Relaxed structures: amorphous SiO2/HfO2 with an oxide layer of 75% Ge and 25% Ag

Each slab has the added oxide between SiO2 below and HfO2 above. Learned potentials melted, quenched and relaxed it. DFT then relaxed only its middle, for up to 12 steps.

A slab (Ag2Ge6Hf24O109Si24), relaxed in r2SCAN:
165
Lattice="10.5 0 0 0 10.5 0 0 0 29" pbc="T T F"
O 9.705 2.914 5.242
O 0.666 5.363 5.16
O 2.442 7.147 5.53
O 4.953 0.424 5.601
O 10.183 0.298 5.669
O 7.594 1.298 5.68
O 0.193 8.203 5.766
O 2.316 9.972 5.767
Si 9.18 1.547 6.019
Si 10.303 4.247 5.976
O 4.221 5.457 6.008
Si 0.956 6.766 5.983
O 5.508 2.968 6.136
O 4.506 8.368 6.228
Si 0.749 9.684 6.232
Si 6.073 1.426 6.283
O 6.653 5.391 6.273
Si 3.874 9.891 6.303
O 9.153 5.271 6.434
Si 3.725 6.947 6.466
Si 5.353 4.503 6.653
O 0.578 3.699 7.297
Si 7.882 5.614 7.279
O 9.308 1.839 7.617
O 0.909 6.389 7.582
O 6.154 0.969 7.848
O 7.91 7.113 7.929
O 0.769 9.697 7.865
O 3.804 10.355 7.867
O 3.369 6.848 8.062
O 5.13 4.514 8.274
Si 10.492 2.656 8.392
O 7.689 4.542 8.5
Si 4.909 0.551 8.817
O 1.204 1.643 8.77
Si 2.011 6.292 8.768
Si 0.984 0.085 9.194
Si 6.317 4.748 9.358
O 4.393 1.922 9.505
O 2.268 4.822 9.463
Si 7.75 7.175 9.553
O 9.86 3.342 9.701
O 6.417 6.275 9.918
O 1.532 7.236 9.995
O 10.153 0.045 10.135
O 5.283 10.084 10.058
O 9.067 6.467 10.188
O 2.199 10.099 10.155
O 7.645 8.62 10.266
O 6.151 3.694 10.547
Si 4.948 2.657 10.84
Si 2.431 4.391 11.045
Si 10.02 3.397 11.318
O 3.684 3.455 11.418
O 1.101 3.639 11.551
Si 1.649 7.023 11.611
Si 5.248 10.442 11.647
Si 10.01 0.402 11.716
O 5.593 1.532 11.827
Si 9.227 6.237 11.792
Si 2.281 9.904 11.771
O 9.58 1.953 11.923
O 2.631 5.772 11.869
Si 7.744 8.799 11.897
O 9.137 4.612 11.973
O 0.197 6.71 12.238
O 2.207 8.373 12.244
O 8.918 9.855 12.305
O 3.747 10.371 12.258
O 0.988 0.185 12.398
O 6.322 9.461 12.361
O 8.129 7.287 12.454
O 0.624 3.561 14.368
O 9.544 5.982 14.783
O 1.952 6.257 14.808
O 9.299 1.18 14.937
O 7.194 8.424 14.896
Ge 0.594 5.202 15.022
Ag 4.503 1.849 15.239
Ag 10.027 9.472 15.29
Ge 0.197 2.181 15.39
O 4.5 10.009 15.44
O 1.572 1.176 15.701
O 6.576 5.689 15.743
Hf 8.083 6.823 15.84
O 1.568 8.742 15.902
Ge 6.011 9.25 15.863
O 3.798 3.794 16.175
O 6.504 2.969 16.296
Hf 7.962 1.778 16.426
O 6.973 0.037 16.593
O 9.599 3.056 16.605
Hf 2.232 7.027 16.683
Hf 2.729 10.182 16.695
O 0.932 5.083 16.797
Hf 5.525 4.63 17.045
O 6.213 8.279 17.384
O 3.934 6.031 17.472
O 3.57 8.48 17.527
O 9.128 9.044 17.529
O 8.76 6.319 17.624
O 3.518 1.263 17.817
Hf 2.888 3.364 17.857
O 1.026 2.481 18.086
Hf 10.334 4.161 18.286
O 0.966 7.383 18.329
O 8.114 1.225 18.401
O 1.423 10.033 18.369
O 4.716 3.441 18.622
Hf 7.347 9.635 18.59
O 6.17 5.798 18.701
Hf 4.783 7.346 18.808
Ge 10.408 8.919 18.767
O 8.269 4.039 18.853
O 1.906 4.756 19.105
O 5.66 10.403 19.176
Hf 4.708 1.597 19.514
Hf 8.137 6.241 19.489
Hf 0.997 1.133 19.582
Ge 8.163 2.451 19.657
O 10.165 5.471 19.821
Ge 1.367 6.302 19.801
O 9.941 10.357 19.776
O 6.73 7.975 19.852
O 9.925 2.555 20.038
O 2.935 7.295 20.019
O 9.596 7.85 20.018
O 2.817 2.173 20.074
O 6.492 2.485 20.129
O 1.163 1.278 21.695
O 4.666 1.276 21.69
O 8.165 1.28 21.689
O 1.172 6.529 21.676
O 4.666 6.527 21.687
O 8.165 6.529 21.68
O 1.172 3.804 21.879
O 4.669 3.803 21.88
O 8.169 3.807 21.878
O 1.17 9.058 21.873
O 4.671 9.055 21.886
O 8.168 9.057 21.881
Hf 2.92 2.688 22.173
Hf 6.419 2.69 22.169
Hf 9.918 2.692 22.174
Hf 2.918 7.94 22.165
Hf 6.419 7.941 22.171
Hf 9.919 7.944 22.159
Hf 1.168 0.023 23.274
Hf 4.67 0.026 23.275
Hf 8.169 0.028 23.273
Hf 1.172 5.28 23.263
Hf 4.67 5.274 23.27
Hf 8.17 5.279 23.265
O 2.918 1.32 23.649
O 6.417 1.321 23.644
O 2.913 6.572 23.64
O 6.422 6.569 23.643
O 9.92 6.575 23.63
O 9.912 1.324 23.651
O 2.921 4.13 23.695
O 6.42 4.128 23.693
O 9.921 4.135 23.693
O 2.915 9.378 23.694
O 6.422 9.378 23.701
O 9.921 9.38 23.691

A slab (Ag2Ge6Hf24O109Si24), relaxed in r2SCAN:
165
Lattice="10.5 0 0 0 10.5 0 0 0 29" pbc="T T F"
O 9.567 7.525 5.092
O 6.724 8.22 5.071
O 1.742 6.793 5.548
O 4.538 7.1 5.592
Si 8.147 7.855 5.86
Si 5.357 8.448 6.009
Si 0.199 6.823 6.071
O 7.968 3.675 6.241
O 10.166 5.298 6.32
Si 3.17 6.574 6.32
O 4.016 9.436 6.351
O 6.979 1.038 6.533
O 5.403 3.307 6.521
O 3.407 5.007 6.572
O 8.493 9.266 6.642
O 7.877 6.436 6.705
Si 6.842 2.643 6.869
Si 8.683 5.002 6.926
O 6.141 8.973 7.366
Si 7.304 10.127 7.354
Si 4.506 4.257 7.487
O 0.11 7.643 7.472
O 3.148 7.397 7.725
Si 3.329 9.028 7.8
O 1.824 9.548 8.049
O 5.345 5.358 8.401
O 6.963 2.756 8.479
O 3.683 3.305 8.499
O 8.854 4.557 8.5
Si 0.592 8.653 8.636
O 7.638 0.006 8.88
O 9.391 1.949 9.126
O 4.172 9.455 9.116
O 10.077 9.801 9.12
Si 8.346 3.21 9.24
Si 9.039 0.414 9.579
O 0.742 7.667 9.927
Si 5.12 5.76 9.98
Si 3.821 3.137 10.122
O 4.168 7.047 10.199
O 8.572 7.614 10.331
Si 4.481 8.612 10.473
O 4.834 1.94 10.579
O 4.422 4.518 10.7
O 6.525 6.063 10.719
O 8.214 3.648 10.8
O 2.42 2.929 10.86
Si 10.051 7.183 10.913
O 6.064 8.617 10.915
O 8.865 0.367 11.168
O 10.091 5.574 11.166
Si 7.188 7.459 11.188
O 0.02 2.958 11.636
O 3.44 9.189 11.565
Si 9.477 4.173 11.699
O 1.564 0.73 11.946
Si 5.207 1.578 12.12
Si 1.472 2.377 12.053
O 6.44 0.541 12.169
O 10.211 7.974 12.317
Si 8.013 0.468 12.521
Si 2.793 10.317 12.537
O 7.683 7.425 12.754
O 3.969 0.869 12.851
O 5.473 2.965 12.931
O 8.301 1.835 13.293
O 9.051 4.447 13.272
Si 9.002 8.211 13.379
O 8.511 9.756 13.465
O 1.774 2.877 13.563
O 2.28 9.636 13.884
Ge 8.293 3.23 14.268
Ge 5.232 3.245 14.642
O 9.63 7.735 14.778
Ag 0.947 4.392 14.853
O 6.866 3.868 15.046
Ag 1.271 1.38 15.099
O 3.994 4.346 15.127
O 4.911 1.683 15.349
O 2.084 7.428 15.444
O 9.435 2.614 15.514
O 4.889 7.071 15.542
Ge 2.315 9.168 15.571
O 6.552 9.694 15.908
Hf 3.352 6.047 15.957
O 0.892 9.982 16.237
O 7.829 6.593 16.34
Ge 9.525 6.975 16.35
Ge 5.837 0.674 16.425
O 3.738 9.743 16.41
O 0.123 5.554 16.545
Hf 6.271 7.833 16.628
O 7.249 1.724 16.726
Si 8.788 2.044 16.898
O 9.726 8.123 17.701
O 9.5 0.907 17.833
O 8.887 3.346 17.901
O 3.026 5.91 17.93
O 5.13 0.884 18.039
O 5.938 6.306 18.119
O 2.129 8.539 18.178
O 5.501 8.75 18.254
Hf 0.474 9.793 18.29
O 2.059 0.643 18.378
O 2.059 3.631 18.399
O 5.23 3.773 18.369
Hf 0.136 4.524 18.476
Hf 3.768 9.79 18.538
Hf 7.148 4.717 18.578
O 8.969 5.717 18.624
Ge 3.65 4.417 18.94
Hf 2.199 7.207 19.722
Hf 8.892 1.73 19.808
Hf 5.504 1.939 19.776
Hf 1.906 1.978 19.812
O 7.256 3.074 19.807
Hf 9.211 7.335 19.792
Hf 5.76 7.407 19.823
O 0.078 3.029 19.851
O 7.541 8.287 19.882
O 0.588 5.766 20.006
O 0.408 8.393 19.965
O 3.703 3.003 20.137
O 3.841 8.295 20.072
O 0.165 0.503 20.16
O 3.885 0.506 20.243
O 7.258 0.621 20.222
O 3.755 5.676 20.228
O 7.066 5.702 20.29
O 2.038 1.64 21.882
O 5.55 1.641 21.879
O 9.043 1.647 21.88
O 2.047 6.889 21.875
O 5.542 6.892 21.877
O 9.042 6.894 21.874
O 2.044 4.36 22.07
O 5.543 4.362 22.067
O 9.043 4.367 22.075
O 2.041 9.612 22.072
O 5.542 9.614 22.076
O 9.042 9.617 22.071
Hf 0.292 0.232 22.363
Hf 3.792 0.226 22.362
Hf 7.292 0.232 22.364
Hf 0.294 5.479 22.357
Hf 3.793 5.478 22.358
Hf 7.292 5.481 22.357
Hf 2.042 2.893 23.465
Hf 5.544 2.895 23.462
Hf 9.043 2.894 23.466
Hf 2.041 8.14 23.46
Hf 5.542 8.141 23.463
Hf 9.041 8.144 23.459
O 0.29 1.599 23.84
O 3.795 1.597 23.832
O 7.297 1.6 23.84
O 0.295 6.848 23.829
O 3.793 6.845 23.832
O 7.291 6.849 23.831
O 0.294 4.042 23.889
O 3.793 4.04 23.888
O 7.29 4.043 23.886
O 0.29 9.289 23.887
O 3.789 9.288 23.891
O 7.293 9.29 23.889

A slab (Ag2Ge6Hf24O109Si24), relaxed in r2SCAN:
165
Lattice="10.5 0 0 0 10.5 0 0 0 29" pbc="T T F"
O 8.241 4.316 5.126
O 0.232 5.026 5.245
O 5.349 4.508 5.258
O 10.277 2.437 5.647
O 2.716 5.594 5.659
O 0.695 7.567 5.715
Si 9.689 3.949 5.831
Si 6.854 4.629 5.94
O 0.072 10.287 5.894
O 8.18 1.117 6.088
Si 1.188 6.043 6.063
O 2.595 9.152 6.074
Si 3.985 4.705 6.184
O 5.634 1.477 6.307
Si 9.772 1.103 6.446
O 3.477 3.138 6.422
Si 0.996 9.025 6.382
O 6.851 6.189 6.45
O 5.046 8.304 6.887
Si 7.044 1.832 7.002
Si 4.295 1.884 7.12
O 6.988 3.467 7.092
Si 3.743 9.258 7.223
O 3.729 0.395 7.437
O 4.532 5.652 7.434
Si 5.669 6.847 7.39
O 9.613 4.097 7.458
O 0.929 5.877 7.674
O 0.747 9.041 7.993
O 9.845 1.242 8.097
O 7.288 1.22 8.498
O 4.702 2.615 8.504
Si 10.188 5.199 8.497
O 3.22 8.6 8.617
O 8.946 6.193 8.781
O 6.398 7.083 8.815
Si 8.715 1.132 9.271
Si 1.788 9.14 9.258
O 2.044 0.177 9.717
Si 7.673 6.603 9.723
O 0.38 4.614 9.814
Si 4.814 2.29 10.049
O 8.534 10.287 10.142
O 5.302 0.778 10.332
O 9.188 2.301 10.291
O 5.932 3.26 10.64
O 1.178 8.415 10.565
O 8.094 7.816 10.671
O 3.363 2.439 10.766
O 7.352 5.406 10.813
Ge 2.441 1.016 11.185
Si 7.952 9.287 11.281
Si 0.722 4.873 11.364
Si 6.153 4.563 11.531
O 4.825 5.466 11.492
O 0.883 1.531 11.75
Si 9.956 2.301 11.721
O 2.269 4.656 11.704
O 6.415 9.449 11.844
O 0.278 6.353 11.851
Ge 5.297 0.274 12.005
O 2.857 7.14 11.99
Si 1.312 7.647 12.003
O 10.245 3.848 12.167
O 3.53 0.114 12.3
Si 3.427 5.658 12.287
O 8.953 9.371 12.537
O 8.899 1.711 12.776
O 6.554 4.032 13.035
O 6.041 1.381 13.135
Ag 8.777 5.501 13.274
O 0.954 8.312 13.395
Ge 9.159 0.214 13.638
O 3.686 5.399 13.82
Si 6.121 2.751 14.041
O 0.273 0.313 14.221
O 4.647 2.954 14.666
O 8.048 10.476 14.918
O 7.258 2.692 15.246
Hf 0.881 9.223 15.188
O 2.926 9.336 15.244
Ag 3.706 0.991 15.252
O 8.519 5.549 15.524
Hf 3.92 4.723 15.626
O 9.734 8.121 15.948
O 2.134 3.846 16.024
O 0.554 5.967 16.173
Si 9.539 6.546 16.299
O 3.686 6.619 16.265
O 5.78 4.735 16.361
Ge 3.201 8.216 16.582
Hf 7.816 0.833 16.652
Hf 7.535 4.175 16.724
O 0.164 0.045 16.837
O 5.93 0.766 17.011
Si 1.192 4.71 17.013
O 1.536 8.346 17.15
O 2.881 0.647 17.657
O 8.441 2.457 17.681
O 10.322 4.113 17.652
O 4.418 8.891 17.672
O 8.87 6.665 17.808
O 8.356 9.934 18.046
Ge 1.231 0.537 18.148
O 2.297 5.114 18.172
Hf 10.165 8.649 18.254
O 4.462 2.85 18.454
Hf 4.686 0.684 18.559
O 7.079 4.42 18.794
O 1.007 2.117 18.932
O 6.196 6.873 19.181
Ge 4.988 8.077 19.153
Hf 9.719 3.132 19.318
O 0.684 9.907 19.347
O 0.414 7.154 19.379
O 5.738 9.61 19.61
O 6.375 1.493 19.707
Hf 8.052 6.427 19.674
Hf 2.653 3.107 19.764
Hf 5.759 3.377 19.843
Hf 1.95 6.194 19.893
Hf 7.681 10.355 19.898
O 3.575 7.708 20.077
O 8.663 8.353 20.11
O 9.029 1.345 20.246
O 3.666 1.4 20.31
O 1.132 4.39 20.263
O 4.019 4.568 20.339
O 9.042 4.773 20.314
O 2.455 2.989 21.942
O 7.705 2.982 21.942
O 2.454 6.484 21.942
O 7.704 6.486 21.942
O 2.453 9.982 21.941
O 7.703 9.985 21.943
O 4.983 2.984 22.14
O 10.235 2.983 22.138
O 4.983 6.485 22.137
O 10.232 6.48 22.139
O 4.984 9.985 22.139
O 10.23 9.982 22.139
Hf 3.871 1.233 22.423
Hf 9.119 1.234 22.424
Hf 3.869 4.735 22.425
Hf 9.119 4.731 22.425
Hf 3.869 8.235 22.424
Hf 9.118 8.231 22.424
Hf 1.207 2.983 23.528
Hf 6.457 2.983 23.529
Hf 1.206 6.481 23.528
Hf 6.455 6.484 23.527
Hf 1.205 9.982 23.526
Hf 6.457 9.984 23.529
O 2.503 1.235 23.893
O 7.754 1.237 23.9
O 2.503 4.737 23.9
O 7.751 4.734 23.897
O 0.062 8.232 23.949
O 2.504 8.233 23.899
O 7.754 8.234 23.9
O 0.062 1.234 23.951
O 5.311 1.233 23.954
O 0.06 4.732 23.955
O 5.31 4.735 23.952
O 5.312 8.236 23.951

A slab (Ag2Ge6Hf24O109Si24), relaxed in r2SCAN:
165
Lattice="10.5 0 0 0 10.5 0 0 0 29" pbc="T T F"
O 6.974 1.133 5.272
O 1.548 0.157 5.496
O 4.211 0.313 5.452
O 9.504 0.503 5.462
O 8.792 3.213 5.462
Si 8.408 1.641 5.86
O 10.424 8.464 5.989
Si 5.689 0.572 6.122
O 9.564 5.928 6.11
Si 2.854 0.858 6.168
O 3.076 2.492 6.243
Si 0.152 10.073 6.155
Si 8.686 4.574 6.407
O 7.142 5.053 6.388
O 6.045 9.573 6.617
Si 9.586 7.378 6.887
O 4.683 4.481 7.005
O 8.088 7.968 6.986
O 5.433 1.809 7.159
Si 4.251 2.934 7.305
O 8.391 1.663 7.495
Si 5.97 5.375 7.452
O 5.741 6.997 7.531
Si 6.633 8.383 7.529
O 2.651 0.529 7.778
O 0.504 2.255 7.833
O 0.215 10.229 7.791
O 9.149 4.119 7.901
Si 9.465 2.589 8.297
Si 1.196 0.878 8.412
O 10.138 7.206 8.42
O 3.826 2.789 8.844
O 6.43 4.784 8.888
O 6.766 9.087 8.972
Ag 5.026 0.467 9.471
O 1.919 6.16 9.66
Si 0.596 7.116 9.755
O 1.605 1.244 9.906
O 9.352 2.28 9.879
Si 2.754 2.402 10.054
O 3.496 9.633 10.107
Si 5.678 5.361 10.239
O 5.525 6.971 10.276
O 1.864 3.701 10.393
O 1.129 8.505 10.38
O 4.151 4.877 10.527
Si 7.263 9.343 10.533
O 7.671 0.422 10.583
Si 2.557 5.132 10.739
O 10.119 6.403 10.866
O 8.491 8.406 11.01
Si 8.836 1.4 11.155
O 3.691 1.924 11.227
Si 2.46 9.161 11.178
O 6.708 4.888 11.368
O 6.043 9.22 11.594
Ge 5.021 7.813 11.767
O 9.925 0.468 11.862
Si 9.336 7.359 11.943
O 3.326 8.003 12.071
O 8.38 2.527 12.248
Ag 10.292 4.181 12.332
O 2.171 5.415 12.287
O 1.824 10.189 12.283
O 5.844 2.526 12.364
Si 4.32 2.122 12.689
Si 6.934 5.651 12.778
O 8.352 6.384 12.766
Si 0.581 0.41 13.038
O 5.74 6.722 12.987
O 10.347 7.889 13.044
Si 7.129 2.781 13.281
O 4.257 0.701 13.386
O 0.729 1.983 13.504
O 3.568 3.261 13.505
O 7.174 4.385 13.786
Ge 2.66 4.7 13.847
O 0.199 10.159 14.405
O 1.163 4.232 14.591
O 3.716 5.773 14.644
O 7.116 2.022 14.665
O 5.91 9.473 14.747
Ge 4.62 0.08 14.948
Si 0.515 2.743 14.996
Hf 0.055 8.275 14.987
O 3.031 9.786 15.269
O 9.482 3.081 15.363
O 8.753 8.022 15.627
O 1.324 6.965 15.764
O 1.345 1.928 16.114
Hf 7.578 3.43 16.103
O 5.679 4.154 16.076
Ge 4.72 5.581 16.095
O 5.718 6.976 16.072
O 4.805 1.187 16.238
Hf 6.913 8.506 16.151
Ge 2.467 9.755 16.88
O 0.846 9.12 17.228
O 8.063 5.008 17.361
O 3.485 5.587 17.37
O 6.83 10.024 17.492
Hf 1.899 6.873 17.641
O 3.363 8.383 17.678
O 7.018 2.59 17.838
O 0.382 3.809 17.843
Hf 5.188 1.73 18.091
Hf 1.535 2.237 18.128
O 3.557 2.951 18.084
O 7.417 7.666 18.074
O 2.936 0.383 18.167
Ge 8.637 6.457 18.182
O 10.376 6.733 18.234
O 0.333 0.822 18.939
O 5.546 5.352 19.192
Hf 6.955 9.277 19.32
Hf 0.174 9.492 19.338
O 5.306 0.224 19.434
Hf 7.17 4.119 19.403
Hf 3.771 4.537 19.352
O 1.988 5.702 19.379
Hf 0.103 4.682 19.543
Hf 3.775 9.398 19.497
O 8.647 5.706 19.767
O 8.879 8.828 19.832
O 5.415 2.954 19.906
O 5.327 8.215 19.883
O 1.88 8.551 19.862
O 1.761 3.169 19.964
O 8.95 3.214 19.958
O 3.622 9.55 21.549
O 0.126 4.303 21.558
O 3.619 4.303 21.555
O 7.13 4.301 21.557
O 0.125 9.551 21.55
O 7.13 9.551 21.551
O 3.621 1.774 21.749
O 7.126 1.773 21.747
O 7.123 7.021 21.746
O 0.123 1.775 21.752
O 0.122 7.022 21.75
O 3.624 7.023 21.75
Hf 1.872 2.89 22.041
Hf 5.373 2.888 22.034
Hf 8.875 2.892 22.039
Hf 1.872 8.137 22.032
Hf 5.374 8.138 22.035
Hf 8.873 8.139 22.032
Hf 0.123 0.299 23.138
Hf 3.622 0.299 23.136
Hf 7.125 0.302 23.136
Hf 0.122 5.552 23.143
Hf 3.622 5.551 23.141
Hf 7.123 5.554 23.14
O 1.875 4.255 23.517
O 5.37 4.256 23.505
O 8.878 4.257 23.516
O 1.875 9.502 23.506
O 5.374 9.506 23.505
O 8.876 9.505 23.508
O 1.872 1.445 23.567
O 5.374 1.447 23.559
O 8.873 1.449 23.566
O 1.872 6.699 23.564
O 5.375 6.699 23.567
O 8.869 6.7 23.564

A slab (Ag2Ge6Hf24O109Si24), relaxed in r2SCAN:
165
Lattice="10.5 0 0 0 10.5 0 0 0 29" pbc="T T F"
O 3.003 5.303 5.228
O 2.218 7.992 5.262
O 0.328 6.162 5.461
O 0.389 10.054 5.498
O 3.007 0.001 5.791
O 3.948 2.685 5.782
Si 1.937 6.441 5.766
O 8.006 0.011 5.919
O 5.602 4.932 6.008
O 9.13 8.247 5.987
Si 1.809 9.397 6.024
Si 4.059 4.326 6.074
O 8.254 5.712 6.226
Si 9.542 6.713 6.339
Si 9.46 9.825 6.282
Si 3.913 1.186 6.501
O 5.473 0.71 6.657
Si 6.841 5.403 7.006
Si 6.946 0.243 7.163
O 2.064 6.485 7.391
O 3.537 4.511 7.555
O 1.465 8.93 7.586
O 6.519 6.773 7.829
O 9.767 10.467 7.772
O 3.166 1.264 7.946
O 10.076 6.903 7.866
O 6.835 9.361 8.033
O 7.665 1.368 8.114
O 7.048 4.171 8.061
Si 1.074 7.456 8.227
Si 9.141 1.09 8.788
Si 6.793 7.977 8.888
O 10.055 2.446 9.024
Si 3.171 4.763 9.109
Si 4.034 1.236 9.338
O 5.121 2.484 9.301
Si 5.974 3.882 9.314
O 2.159 3.514 9.467
O 4.734 4.914 9.528
O 5.093 0.041 9.593
O 8.266 7.758 9.604
O 0.613 7.829 9.769
Si 0.683 3.024 10.048
O 2.622 6.037 10.018
O 5.716 8.134 10.099
O 8.956 0.64 10.301
O 2.848 0.885 10.357
O 10.459 4.381 10.484
Si 9.636 7.768 10.518
O 6.7 4.323 10.703
Si 5.592 9.607 10.807
O 0.881 2.041 11.346
O 7.005 10.002 11.473
O 9.707 6.534 11.559
O 9.481 8.995 11.553
Si 8.582 10.309 11.611
Si 2.813 6.208 11.681
Si 2.019 0.943 11.758
Si 0.019 5.186 11.864
Si 5.715 4.791 11.959
O 4.342 5.678 12.005
O 4.559 9.758 12.032
O 1.585 5.311 12.305
O 2.576 7.677 12.286
O 5.3 3.327 12.522
O 1.503 10.08 12.455
O 3.2 1.521 12.742
O 8.914 0.604 12.981
O 9.67 4.372 12.979
O 6.804 5.45 12.987
Si 4.216 0.343 13.184
Ge 2.005 8.696 13.647
O 5.58 1.038 13.721
Si 5.841 2.627 13.847
Ge 8.172 4.669 13.778
O 7.536 2.836 13.883
O 3.394 9.968 14.273
Ge 8.694 1.482 14.439
O 0.383 8.469 14.448
O 10.035 2.381 15.009
O 5.251 3.311 15.143
O 2.815 7.827 15.067
O 8.293 5.276 15.322
O 5.98 8.768 15.417
O 7.776 0.682 15.66
O 2.282 2.22 15.783
Ag 6.617 6.583 15.799
Hf 4.055 9.024 16.002
O 8.677 8.518 16.14
Ge 0.732 2.831 16.239
Ge 10.459 8.529 16.169
Ge 7.308 9.593 16.255
O 4.566 0.458 16.366
Hf 4.124 2.474 16.542
O 0.906 4.526 16.542
O 0.596 10.025 16.778
Ag 8.569 5.502 17.492
O 0.204 7.383 17.572
O 0.274 2.071 17.81
O 3.742 4.035 17.782
O 5.795 2.084 17.912
O 3.273 9.411 17.925
O 6.644 9.795 17.867
O 6.166 7.163 18.005
O 3.176 6.643 18.139
Hf 1.343 5.565 18.205
O 3.171 1.475 18.285
Hf 1.488 0.322 18.366
Hf 4.945 0.278 18.495
O 6.779 4.553 18.504
Hf 5.023 5.541 18.602
O 10.026 4.842 18.957
O 8.639 9.29 19.393
Hf 6.847 8.266 19.546
Hf 6.569 2.944 19.578
Hf 10.298 3.032 19.647
O 1.726 4.127 19.589
Hf 3.161 8.072 19.607
O 1.29 9.316 19.613
Hf 3.29 2.961 19.712
Hf 10.055 8.004 19.651
O 4.992 9.27 19.836
O 8.452 2.216 19.921
O 1.354 1.586 20.108
O 4.872 4.128 20.103
O 1.404 6.817 20.051
O 8.38 6.885 20.111
O 4.96 1.517 20.175
O 4.815 6.795 20.165
O 3.164 2.778 21.776
O 6.661 2.779 21.772
O 10.162 2.78 21.773
O 3.165 8.026 21.759
O 6.668 8.029 21.758
O 10.171 8.026 21.756
O 3.166 0.251 21.963
O 6.665 0.252 21.967
O 10.167 0.252 21.961
O 3.168 5.496 21.959
O 6.666 5.499 21.951
O 10.166 5.498 21.956
Hf 1.418 6.613 22.239
Hf 4.917 6.615 22.238
Hf 8.417 6.617 22.237
Hf 1.416 1.367 22.255
Hf 4.915 1.368 22.259
Hf 8.417 1.368 22.256
Hf 3.166 9.274 23.347
Hf 6.667 9.277 23.348
Hf 10.168 9.275 23.344
Hf 3.167 4.031 23.357
Hf 6.665 4.034 23.352
Hf 10.164 4.032 23.355
O 1.412 2.733 23.729
O 4.917 2.736 23.733
O 8.414 2.738 23.728
O 1.416 7.977 23.715
O 4.92 7.983 23.71
O 8.419 7.984 23.71
O 1.416 5.176 23.773
O 4.917 5.18 23.773
O 8.413 5.182 23.771
O 1.416 10.42 23.776
O 4.913 10.423 23.782
O 8.419 10.424 23.777
